Relaxed structures: amorphous B45N38H17 at 2.415 g/cm³

A learned potential made each cell by melting and quenching, and DFT then relaxed it at 0 K.

A cell of the glass, at a fixed density (B52H20N44), relaxed in r2SCAN+rVV10:
116
Lattice="9.3756 0 0 0 9.3756 0 0 0 9.3756" pbc="T T T"
B 1.559 5.295 0.129
H 2.199 0.168 0.155
B 8.279 3.837 0.153
B 7.068 6.138 0.244
N 4.144 6.034 0.35
H 9.146 9.215 0.301
H 0.599 1.288 0.436
B 2.285 2.762 0.381
B 9.283 7.22 0.361
B 3.582 7.349 0.443
N 5.816 9.261 0.512
B 5.989 1.311 0.614
N 1.206 6.554 0.735
N 1.998 4.126 0.802
N 8.221 6.543 1.054
N 5.074 3.905 1.23
H 6.165 5.91 1.286
N 3.166 2.115 1.379
B 5.001 5.454 1.435
N 8.666 4.031 1.514
N 3.779 8.16 1.626
B 5.228 8.567 1.631
N 6.588 1.971 1.822
H 0.312 2.035 1.901
B 3.868 3.256 1.916
B 8.56 5.401 1.94
B 1.506 6.884 2.102
B 6.142 3.296 2.161
B 2.613 8.911 2.194
B 2.049 4.363 2.274
N 8.306 0.195 2.463
B 2.778 1.154 2.474
B 9.353 3.023 2.464
N 1.347 8.273 2.525
B 7.743 1.506 2.59
N 6.069 8.17 2.762
N 2.059 5.785 2.862
N 4.781 5.863 2.917
B 7.5 8.523 2.987
N 3.378 3.879 3.081
N 1.095 3.656 3.199
B 0.191 8.981 3.228
N 8.833 5.599 3.312
N 6.453 3.981 3.373
B 5.668 6.961 3.403
B 3.415 5.405 3.486
N 8.33 2.424 3.664
B 0.773 5.048 3.735
N 2.584 1.593 3.793
B 2.36 3.043 3.954
B 5.692 5.045 4.006
N 8.38 7.949 4.033
H 5.205 0.035 4.09
H 5.084 2.417 4.145
B 7.663 3.679 4.099
B 8.191 6.494 4.31
N 0.524 0.409 4.522
N 6.393 6.344 4.496
H 2.578 8.849 4.714
H 7.017 0.621 4.799
B 2.054 0.613 4.855
B 8.935 1.59 4.885
H 0.979 5.069 4.883
H 3.893 0.118 5.006
N 4.916 0.33 5.025
B 4.961 1.829 5.14
H 2.4 3.427 5.121
B 3.53 5.395 5.108
B 8.83 8.84 5.238
N 7.806 0.697 5.42
B 8.019 4.558 5.521
N 4.872 4.88 5.534
H 1.7 6.24 5.546
H 3.925 7.593 5.487
N 8.494 5.911 5.632
H 6.583 8.343 5.73
B 5.661 6.294 5.918
H 0.848 2.881 5.968
N 2.594 6.002 5.964
B 5.566 8.789 6.134
N 0.063 2.265 6.225
N 4.648 7.49 6.199
H 7.424 0.82 6.362
N 4.967 2.408 6.41
N 9.136 8.142 6.515
B 2.289 0.912 6.57
B 4.84 3.808 6.625
B 8.801 6.767 6.718
N 7.605 3.97 6.766
B 8.555 3.033 7.214
N 6.384 6.17 7.234
B 0.804 1.206 7.274
H 2.338 3.114 7.306
B 2.631 5.85 7.346
N 5.687 0.164 7.405
B 3.951 7.186 7.491
B 4.951 1.444 7.619
H 1.022 4.665 7.551
N 3.295 1.045 7.724
B 7.076 4.934 7.668
B 0.118 8.964 7.669
H 8.895 6.322 7.816
B 2.173 2.148 7.996
N 4.636 4.242 8.023
N 1.592 5.323 8.065
B 4.178 5.534 8.392
B 6.364 7.06 8.375
N 3.349 7.983 8.495
B 5.916 8.71 8.523
N 8.908 2.939 8.589
B 2.919 9.338 8.624
B 0.6 1.935 8.824
N 5.494 2.103 8.897
N 7.268 4.753 9.046
N 9.215 8.467 8.986
B 5.165 3.437 9.129

A cell of the glass, at a fixed density (B52H20N44), relaxed in r2SCAN+rVV10:
116
Lattice="9.3756 0 0 0 9.3756 0 0 0 9.3756" pbc="T T T"
H 2.006 3.855 0.089
H 6.159 2.333 0.317
N 3.179 8.491 0.275
N 3.003 5.917 0.378
B 1.879 0.045 0.48
B 7.828 0.663 0.5
N 6.64 5.366 0.518
H 0.368 7.874 0.532
H 8.742 6.79 0.664
B 6.306 8.207 0.728
B 7.36 4.07 0.935
H 2.231 2.064 0.95
N 8.7 1.666 1.05
N 6.308 2.889 1.164
N 0.917 8.453 1.218
N 7.303 8.993 1.333
B 5.705 5.965 1.381
N 2.283 1.186 1.473
B 4.866 3.508 1.542
N 5.351 7.452 1.558
B 3.852 8.204 1.56
H 0.205 9.045 1.644
H 1.534 4.524 1.903
B 3.225 5.766 1.853
B 3.721 1.296 2.125
B 7.69 2.335 2.055
N 4.751 5.074 2.113
B 1.426 7.438 2.184
N 4.388 0.046 2.274
N 8.078 3.766 2.258
N 2.91 7.245 2.328
N 3.977 2.681 2.354
N 2.263 4.804 2.567
B 1.387 1.465 2.693
B 7.553 9.29 2.726
B 5.304 8.408 2.848
N 0.552 6.619 2.904
H 0.631 0.636 3.023
H 4.877 5.044 3.13
N 7.43 1.296 3.153
B 2.893 3.449 3.154
B 8.511 6.806 3.214
N 1.652 2.608 3.424
B 7.762 4.348 3.456
N 7.631 5.803 3.601
N 8.017 8.216 3.644
B 1.469 5.548 3.693
B 3.111 7.581 3.799
H 4.409 7.663 3.791
H 2.753 8.703 4.051
B 6.487 1.457 4.183
H 3.404 3.835 4.194
B 6.409 8.344 4.163
B 0.856 3.178 4.488
N 2.455 6.477 4.585
N 5.969 2.639 4.723
B 6.818 3.757 4.681
N 0.768 4.627 4.673
B 9.035 8.162 4.722
B 6.773 6.028 4.75
N 6.052 0.256 4.923
N 6.164 7.237 5.079
N 0.408 9.296 5.096
B 9.044 1.162 5.387
B 4.671 0.259 5.476
N 0.163 2.446 5.476
B 4.789 2.616 5.518
N 6.41 4.868 5.467
B 1.518 6.851 5.468
N 3.956 1.455 5.591
B 0.21 5.179 5.874
B 0.044 6.953 5.973
B 5.067 7.284 5.973
N 4.235 8.449 6.108
B 6.683 0.401 6.324
N 7.941 0.932 6.278
B 5.244 4.867 6.257
B 0.512 8.552 6.329
N 4.472 3.686 6.4
B 2.802 1.515 6.46
N 2.164 2.774 6.699
N 4.672 6.106 6.668
B 3.109 3.752 6.811
B 0.63 2.871 6.892
H 7.582 7.623 6.964
B 3.125 8.552 6.999
N 9.308 4.331 7.082
N 2.428 0.393 7.234
B 3.396 6.126 7.213
H 7.019 3.264 7.303
B 8.53 0.873 7.645
N 2.705 4.908 7.588
H 1.693 5.052 7.588
N 2.742 7.304 7.636
B 8.969 7.603 7.633
N 0.15 8.983 7.656
B 7.742 4.073 7.766
B 6.171 0.225 7.969
N 0.325 1.881 8.075
B 7.264 7.203 8.073
B 1.289 0.522 8.274
H 5.122 0.805 8.33
H 5.294 7.599 8.431
B 8.935 4.982 8.459
B 7.245 5.67 8.509
N 7.412 0.804 8.566
N 6.141 8.128 8.639
H 4.208 2.834 8.929
H 5.048 4.225 8.884
B 8.745 6.563 8.873
H 3.785 9.041 9.029
B 2.942 4.565 9.122
B 2.868 7.145 9.054
N 8.421 3.745 9.192
B 9.044 2.46 9.277
N 4.27 3.759 9.363

A cell of the glass, at a fixed density (B52H19N43), relaxed in r2SCAN+rVV10:
114
Lattice="9.3363 0 0 0 9.3363 0 0 0 9.3363" pbc="T T T"
H 7.038 3.187 0.046
B 9.317 8.292 0.152
N 9.153 0.376 0.392
N 4.768 5.963 0.399
N 4.691 8.425 0.379
N 2.215 3.715 0.556
N 0.04 4.837 0.746
B 8.986 3.246 0.8
B 3.362 1.605 0.859
B 3.755 3.486 0.901
B 1.534 4.953 0.871
N 7.455 3.107 0.981
N 2.255 6.085 1.13
N 8.707 7.347 1.136
H 1.81 6.975 1.299
B 1.97 2.441 1.391
H 7.132 3.96 1.46
B 3.713 5.928 1.465
H 6.861 8.716 1.509
B 8.824 5.902 1.6
B 4.951 1.756 1.745
B 4.152 8.576 1.685
B 9.088 0.992 1.765
B 6.679 1.996 1.767
N 0.421 2.39 1.791
B 7.628 7.757 1.935
N 3.885 0.651 2.085
N 3.935 4.45 2.155
H 6.13 4.914 2.176
H 0.544 0.233 2.496
N 3.934 7.243 2.462
N 7.743 1.079 2.599
N 5.629 2.685 2.648
B 5.336 4.222 2.738
H 4.921 6.994 2.661
B 6.886 9.236 2.809
N 8.299 5.575 2.864
N 2.409 2.568 2.956
B 2.954 1.141 3.133
B 0.884 2.736 3.249
B 2.922 3.995 3.153
B 7.405 6.652 3.155
N 6.003 8.946 3.846
B 0.846 0.33 3.879
B 8.461 4.502 3.933
B 1.766 5.027 3.868
B 3.261 7.108 3.901
N 2.342 0.15 3.96
B 8.158 1.695 4.034
N 0.592 4.061 4.033
B 6.022 2.874 4.125
N 7.56 3.071 4.12
N 0.359 1.728 4.21
N 6.47 6.615 4.165
H 0.163 8.731 4.178
N 5.473 4.341 4.312
N 1.973 6.435 4.258
B 5.547 7.649 4.343
N 4.252 7.28 4.916
N 5.403 1.766 4.971
B 6.415 5.405 5.036
B 6.256 0.505 5.138
N 7.687 0.868 5.192
B 4.294 4.494 5.197
B 0.688 2.862 5.339
N 3.476 3.339 5.288
N 7.89 4.974 5.261
B 2.563 0.003 5.413
B 4.112 1.995 5.422
B 7.645 3.51 5.59
B 1.454 6.969 5.579
H 8.175 7.815 5.614
B 4.099 6.082 5.938
B 2.214 3.141 6.045
N 3.255 1.031 6.138
N 1.806 8.312 6.104
H 6.644 3.342 6.23
N 8.81 2.787 6.299
B 8.226 1.383 6.359
B 8.498 5.817 6.376
N 0.666 6.141 6.441
N 7.841 7.251 6.389
B 5.703 5.571 6.589
H 3.102 6.164 6.612
H 4.992 8.802 6.591
N 5.989 9.035 6.553
H 4.719 6.236 7.069
B 6.8 7.788 7.124
H 6.08 0.471 7.224
H 5.335 2.325 7.338
H 8.098 0.839 7.415
B 1.329 8.756 7.4
B 2.636 1.522 7.45
N 2.442 3.021 7.454
B 8.418 3.296 7.692
N 8.143 4.906 7.749
H 3.813 8.565 7.702
N 1.399 0.784 7.804
B 0.595 6.556 7.845
H 7.372 2.751 7.957
B 6.616 5.422 8.04
H 1.13 4.641 8.1
B 4.682 2.446 8.314
N 6.383 7.05 8.291
N 0.736 7.864 8.344
B 1.529 3.481 8.476
B 9.285 5.295 8.617
B 0.435 1.261 8.738
N 3.787 1.269 8.747
B 4.132 9.2 8.658
N 0.141 2.755 8.757
B 5.394 4.845 9.021
N 4.738 3.575 9.144
B 5.307 7.162 9.235

A cell of the glass, at a fixed density (B50H19N43), relaxed in r2SCAN+rVV10:
112
Lattice="9.2791 0 0 0 9.2791 0 0 0 9.2791" pbc="T T T"
H 7.567 6.462 0.16
B 0.194 0.049 0.44
B 1.471 2.478 0.604
N 1.537 3.905 0.599
N 1.588 8.722 0.572
N 1.991 6.295 0.817
B 4.55 4.729 0.999
N 2.553 1.736 1.225
B 7.43 3.695 1.225
N 5.616 5.806 1.201
B 5.074 0.31 1.271
N 7.995 2.415 1.252
B 1.398 7.45 1.342
B 2.401 0.32 1.441
B 1.534 5.042 1.448
B 4.974 7.127 1.403
N 5.719 8.349 1.614
B 3.797 2.368 1.763
H 3.88 7.091 1.846
N 8.903 0.268 1.924
N 4.19 3.781 1.94
N 4.79 1.351 2.171
B 8.329 1.541 2.267
B 6.593 5.609 2.343
H 2.93 9.07 2.367
N 7.15 4.296 2.516
N 0.723 7.449 2.619
H 0.868 2.85 2.762
B 6.393 8.174 2.845
N 1.178 5.07 2.868
B 9.247 8.604 2.935
N 6.805 6.783 3.179
B 1.487 3.804 3.487
B 4.177 3.921 3.512
B 5.198 1.326 3.639
B 7.101 3.271 3.625
B 0.998 6.338 3.574
N 8.17 2.059 3.65
H 5.238 5.751 3.71
H 2.652 6.662 3.715
N 6.336 0.048 3.921
B 0.353 2.454 3.93
N 2.811 3.277 3.853
N 4.423 5.338 4.152
B 5.586 2.958 4.346
B 2.718 1.977 4.387
B 7.547 6.468 4.391
N 8.916 8.903 4.412
B 7.721 0.643 4.543
N 1.33 1.511 4.461
H 0.533 3.608 4.51
B 3.579 6.565 4.524
N 4.319 7.908 4.49
B 1.026 0.165 4.748
N 3.897 1.086 4.666
B 5.644 8.29 4.817
B 3.414 8.961 4.796
N 7.729 5.222 5.06
N 0.599 6.586 5.069
B 8.627 7.484 5.085
N 2.067 8.607 5.158
B 5.048 4.468 5.279
B 6.695 4.241 5.5
H 2.092 4.383 5.506
H 6.281 7.724 5.633
B 4.871 1.923 5.729
N 7.58 1.035 5.924
N 2.95 6.418 5.915
B 1.705 7.32 5.917
B 8.902 5.591 5.989
B 6.504 1.964 6.14
H 8.447 1.454 6.266
B 2.705 4.981 6.349
N 4.166 4.419 6.601
H 3.583 6.86 6.592
H 0.562 3.219 6.715
N 6.971 3.322 6.677
H 1.81 0.595 6.844
B 0.625 4.416 6.767
N 8.249 6.933 6.811
B 4.469 2.962 7.033
H 4.525 8.884 6.963
H 3.3 0.824 7.263
B 6.839 6.924 7.42
N 1.291 7.64 7.39
N 1.762 4.925 7.589
N 2.405 0.563 7.662
B 9.192 7.707 7.684
B 4.725 5.172 7.77
N 5.992 5.76 7.83
H 1.533 5.9 7.855
B 6.554 3.61 8.017
N 6.314 8.125 7.986
B 4.834 8.487 8.065
H 0.883 1.388 8.235
H 2.798 3.055 8.197
B 2.268 8.453 8.248
N 5.257 2.865 8.325
B 7.332 9.013 8.433
N 3.588 7.618 8.567
N 7.104 1.149 8.704
B 5.727 1.569 8.668
B 2.456 4.128 8.677
N 8.664 8.558 8.724
H 3.833 0.916 8.95
N 3.799 5.038 8.995
N 4.757 0.495 9.06
N 0.404 1.613 9.122
N 7.199 4.233 9.214
B 6.715 5.637 9.208
B 3.16 6.427 9.218
B 8.228 1.846 9.252

A cell of the glass, at a fixed density (B52H20N44), relaxed in r2SCAN+rVV10:
116
Lattice="9.3756 0 0 0 9.3756 0 0 0 9.3756" pbc="T T T"
H 8.923 3.856 0.116
N 2.36 5.482 0.145
B 8.927 7.527 0.113
N 3.529 0.564 0.249
N 0.413 3.326 0.157
N 2.274 7.729 0.154
B 7.219 0.019 0.264
H 2.577 0.921 0.474
B 4.614 2.807 0.545
N 4.543 4.24 0.513
N 6.823 5.471 0.582
B 5.242 5.428 0.675
N 4.636 6.771 0.768
B 3.125 6.652 0.932
B 1.022 8.238 0.911
B 7.411 6.93 1.049
B 8.893 1.269 1.289
N 6.896 3.009 1.35
B 1 3.016 1.507
N 7.835 0.299 1.556
B 1.893 5.2 1.626
H 1.179 9.2 1.587
B 4.282 0.607 1.656
B 6.987 4.44 1.692
N 4.79 1.944 1.761
B 9.289 7.078 1.798
H 9.112 4.961 1.886
N 2.077 3.772 1.956
N 0.4 1.951 2.211
N 0.444 5.626 2.187
B 5.15 7.581 2.194
N 6.751 7.509 2.303
B 6.017 2.342 2.389
N 2.815 6.149 2.382
B 7.816 8.573 2.48
N 4.441 8.894 2.573
N 7.089 5.024 2.977
B 2.802 3.369 3.105
B 3.997 5.502 3.123
N 5.018 6.507 3.329
B 9.222 7.995 3.251
N 4.03 4.088 3.443
B 6.575 6.407 3.514
B 0.845 1.764 3.553
H 7.564 4.387 3.595
B 0.583 5.344 3.709
B 2.506 6.867 3.75
N 6.059 2.382 3.874
N 2.073 2.473 4.011
B 4.09 8.8 4.085
B 8.481 9.316 4.058
B 4.92 3.308 4.329
N 0.117 0.92 4.427
N 0.171 4.088 4.359
B 0.927 7.673 4.416
N 1.402 6.197 4.545
B 4.064 7.18 4.458
N 7.128 0.048 4.583
H 3.51 1.366 4.681
B 6.589 1.41 4.848
B 1.548 3.546 4.843
H 6.914 3.889 4.934
N 6.977 6.836 4.962
N 3.814 0.466 5.07
B 6.832 8.183 5.394
B 8.8 4.564 5.529
B 0.855 0.46 5.613
H 4.247 6.796 5.599
N 4.583 3.298 5.699
N 7.351 4.325 5.739
N 1.161 8.425 5.68
N 2.235 4.296 5.815
B 6.67 5.732 6.045
H 5.513 5.547 6.121
B 1.525 5.61 6.079
N 6.508 1.811 6.313
B 3.53 4.108 6.349
B 3.556 0.509 6.546
N 1.286 1.453 6.51
H 0.709 2.282 6.531
B 5.117 2.278 6.516
N 0.076 5.37 6.465
H 8.538 2.725 6.702
B 2.062 7.983 6.677
H 5.393 8.631 6.721
B 7.416 3.139 6.779
N 6.407 8.558 6.846
H 8.183 0.471 7.094
N 2.26 6.568 7.098
B 7.005 0.636 7.283
N 4.233 1.532 7.363
N 2.881 8.923 7.359
H 1.507 1.207 7.46
N 7.23 6.082 7.504
B 8.779 6.072 7.485
B 3.732 6.219 7.539
N 3.916 4.795 7.554
B 6.496 7.436 8.018
H 8.973 1.732 8.12
N 7.068 3.572 8.223
B 7.001 4.97 8.51
N 0.15 6.615 8.533
B 1.662 6.538 8.611
B 4.812 7.198 8.568
H 4.586 8.417 8.706
N 6.748 1.068 8.793
B 4.166 1.683 8.757
H 2.725 3.334 8.779
B 3.215 8.677 8.779
H 1.079 3.786 8.915
B 3.307 4.408 8.904
H 1.196 1.298 9.118
B 0.089 1.817 9.169
B 6.925 2.499 9.248
N 7.38 7.964 9.222
H 0.264 8.727 9.344

A cell of the glass, at a fixed density (B52H19N43), relaxed in r2SCAN+rVV10:
114
Lattice="9.3363 0 0 0 9.3363 0 0 0 9.3363" pbc="T T T"
N 5.694 4.006 0.025
B 5.349 5.569 0.048
H 7.976 7.889 0.138
B 1.175 4.74 0.165
H 0.281 5.773 0.249
B 2.573 8.129 0.187
N 2.179 0.114 0.375
N 9.175 2.339 0.386
B 6.611 7.734 0.44
B 8.514 1.056 0.52
N 3.997 5.928 0.472
B 1.465 6.301 0.482
N 6.43 6.349 0.629
B 3.659 7.181 1.096
B 4.801 1.568 1.239
B 6.378 3.536 1.215
B 0.848 2.697 1.365
N 1.257 4.043 1.42
B 8.13 8.135 1.42
N 8.891 0.082 1.527
B 7.36 5.809 1.486
H 6.815 8.38 1.6
B 2.543 0.567 1.756
N 7.287 4.429 1.848
N 5.894 2.348 1.853
N 1.784 6.329 2.016
N 8.268 6.772 2.045
N 4.004 0.686 2.051
N 1.495 1.756 2.315
N 4.355 7.551 2.328
B 1.995 4.819 2.387
B 0.566 0.489 2.64
H 4.803 5.286 2.654
B 4.636 8.895 2.692
N 1.859 8.919 2.878
B 7.996 4.014 2.981
B 1.551 7.441 2.99
H 6.596 9.264 3.095
B 6.347 2.203 3.23
B 8.864 6.335 3.236
B 4.816 6.482 3.205
N 2.776 4.106 3.412
N 7.701 2.708 3.519
N 8.87 4.96 3.648
B 1.959 2.583 3.695
N 5.759 9.175 3.685
B 4.062 4.84 3.798
N 0.227 7.449 3.914
N 9.075 0.598 3.962
B 8.854 2.059 4.082
H 3.754 6.091 4.059
N 5.942 6.709 4.092
H 2.305 6.888 4.127
B 2.554 9.298 4.167
B 5.557 1.273 4.386
N 0.648 2.906 4.41
B 8.75 8.65 4.353
H 3.553 8.689 4.416
N 2.625 1.414 4.678
B 0.249 4.27 4.683
N 5.209 4.521 4.739
B 6.105 8.063 4.695
B 6.208 5.602 4.933
B 1.364 7.232 4.925
B 4.055 1.521 5.292
N 7.617 8.326 5.321
H 1.767 8.426 5.256
H 1.983 1.502 5.478
H 3.894 2.939 5.647
N 6.535 1.207 5.684
H 5.43 8.218 5.703
B 4.825 3.757 5.915
N 7.34 5.828 5.899
H 3.555 7.472 5.94
H 7.978 2.921 5.997
N 0.266 4.86 6.033
B 7.59 0.28 6.108
B 7.983 7.091 6.122
B 6.866 2.58 6.164
B 0.879 6.287 6.279
H 2.297 4.099 6.393
H 3.964 4.571 6.62
N 4.28 0.977 6.717
B 8.227 4.93 6.71
N 5.885 3.33 6.837
N 3.544 6.895 6.766
B 5.671 0.777 6.854
B 1.416 4.672 6.964
N 9.123 7.091 7.023
B 4.259 5.749 7.122
B 8.497 0.666 7.517
H 9.01 2.289 7.461
B 2.38 6.305 7.512
H 6.111 6.477 7.586
N 5.563 5.652 7.79
N 0.462 0.039 7.873
N 2.272 1.764 7.922
B 6.388 4.266 7.913
N 7.905 4.28 7.927
B 0.53 7.974 7.874
B 3.691 1.368 7.978
B 2.2 3.117 8.248
B 6.363 0.292 8.291
N 0.976 3.954 8.265
B 8.976 3.197 8.371
H 4.981 8.061 8.468
B 1.509 0.725 8.578
N 1.676 7.311 8.629
N 7.632 0.811 8.698
N 3.316 3.849 8.711
B 3.013 5.292 8.924
N 5.791 8.494 8.901
B 4.509 3.213 9.049
N 4.538 1.766 9.146
